Relaxed structures: I41/amd WB(001) on Fm-3m HfN(100)

1 cell of WB(001) on 1 of HfN(100), with [100] along [011]; the film is strained by +2.2% and +2.2% in the plane and −1.5% along its normal. The learned potential PET-MAD placed the film on the substrate, for up to three pairs of terminations. DFT then relaxed up to 6 Å on each side of the interface, with the rest of the substrate held and the rest of the film rigid, and the same atoms of each slab alone.

The interface (6 B, 6 Hf, 6 N and 6 W atoms), relaxed in r2SCAN+rVV10:
24
Lattice="3.192 0 0 0 3.192 0 0 0 38.4" pbc="T T F"
N 0.007 0 6.668
Hf 1.601 1.596 6.869
N 1.6 1.595 9.007
Hf 0.002 3.191 9.028
N 0 0 11.28
Hf 1.596 1.596 11.28
Hf 3.191 0 13.512
N 1.595 1.596 13.557
N 3.191 3.191 15.824
Hf 1.595 1.596 15.931
N 1.595 1.595 17.968
Hf 3.191 3.191 18.558
B 3.19 1.595 20.624
W 1.594 3.191 21.151
W 3.19 1.594 22.948
B 1.594 3.19 23.58
B 3.19 3.19 24.649
W 1.594 1.595 25.343
W 3.19 3.19 27.082
B 1.593 1.596 27.756
B 1.592 0 28.847
W 3.191 1.596 29.458
W 1.59 3.19 31.256
B 3.187 1.596 31.728

The strained slab of I41/amd WB(001) alone (6 B and 6 W atoms), relaxed in r2SCAN+rVV10:
12
Lattice="3.192 0 0 0 3.192 0 0 0 25.6" pbc="T T F"
B 3.191 1.594 7.305
W 1.595 3.19 7.739
W 3.191 1.594 9.556
B 1.595 3.19 10.18
B 3.191 3.19 11.256
W 1.595 1.594 11.922
W 3.192 3.19 13.673
B 1.595 1.595 14.346
B 1.593 3.192 15.437
W 0 1.595 16.048
W 1.591 3.19 17.846
B 3.188 1.595 18.318
